Relaxed crystal structures

ZnAlBO4 (Pnma), relaxed in r2SCANh:
{"group": "Pbnm", "cell": {"a": 4.327, "b": 9.953, "c": 5.661}, "sites": [["Al", "4a", 0, 0, 0], ["Zn", "4c", 0.9828, 0.2799, 0.25], ["B", "4c", 0.4103, 0.0868, 0.25], ["O", "4c", 0.7392, 0.0774, 0.25], ["O", "4c", 0.2578, 0.4458, 0.25], ["O", "8d", 0.2648, 0.1479, 0.0392]]}

Mg20Zn7Mn8O35 (R-3), relaxed in r2SCAN:
{"group": "R-3", "cell": {"a": 7.987, "c": 36.957}, "sites": [["Zn", "3a", 0, 0, 0], ["Mg", "18f", 0.1402, 0.426, 0.0003], ["Mn", "6c", 0, 0, 0.201], ["Zn", "18f", 0.1442, 0.4289, 0.1999], ["Mg", "18f", 0.4313, 0.2907, 0.1998], ["Mg", "6c", 0, 0, 0.4001], ["Mn", "18f", 0.1475, 0.4294, 0.3999], ["Mg", "18f", 0.4313, 0.2851, 0.3998], ["O", "3b", 0, 0, 0.5], ["O", "18f", 0.1388, 0.4285, 0.5005], ["O", "6c", 0, 0, 0.1], ["O", "18f", 0.1469, 0.4276, 0.0998], ["O", "18f", 0.4149, 0.2772, 0.1002], ["O", "6c", 0, 0, 0.303], ["O", "18f", 0.1391, 0.4326, 0.3007], ["O", "18f", 0.4297, 0.2852, 0.3001]]}

MgZn3Al4B4O16 (Pm), relaxed in r2SCAN:
{"group": "Pm", "cell": {"a": 9.954, "b": 5.672, "c": 4.334, "beta": 90.01}, "sites": [["Mg", "1a", 0.2764, 0, 0.9866], ["Zn", "1b", 0.7194, 0.5, 0.0163], ["Zn", "1b", 0.2212, 0.5, 0.4833], ["Zn", "1a", 0.7791, 0, 0.5168], ["Al", "2c", 0.0005, 0.2504, 0.0014], ["Al", "2c", 0.499, 0.2498, 0.4997], ["B", "1a", 0.0887, 0, 0.4112], ["B", "1b", 0.9136, 0.5, 0.5898], ["B", "1b", 0.4121, 0.5, 0.9096], ["B", "1a", 0.5858, 0, 0.0885], ["O", "1a", 0.0814, 0, 0.7406], ["O", "1b", 0.9235, 0.5, 0.2614], ["O", "1b", 0.4222, 0.5, 0.2392], ["O", "1a", 0.577, 0, 0.7599], ["O", "1a", 0.4434, 0, 0.2567], ["O", "1b", 0.5545, 0.5, 0.7402], ["O", "1b", 0.0553, 0.5, 0.7593], ["O", "1a", 0.9466, 0, 0.243], ["O", "2c", 0.1497, 0.2101, 0.263], ["O", "2c", 0.8529, 0.2888, 0.7358], ["O", "2c", 0.3518, 0.2879, 0.7672], ["O", "2c", 0.6472, 0.2106, 0.2348]]}

Zn3BeAl8O16 (I-42d), relaxed in r2SCAN:
{"group": "I-42d", "cell": {"a": 7.992, "c": 15.96}, "sites": [["Be", "4a", 0, 0, 0], ["Zn", "4b", 0, 0, 0.5], ["Zn", "8d", 0.2504, 0.25, 0.125], ["Al", "16e", 0.1229, 0.1298, 0.312], ["Al", "16e", 0.1197, 0.8735, 0.1873], ["O", "16e", 0.8701, 0.8752, 0.9352], ["O", "16e", 0.8599, 0.8542, 0.4301], ["O", "16e", 0.3907, 0.3888, 0.1939], ["O", "16e", 0.1127, 0.1106, 0.1949]]}
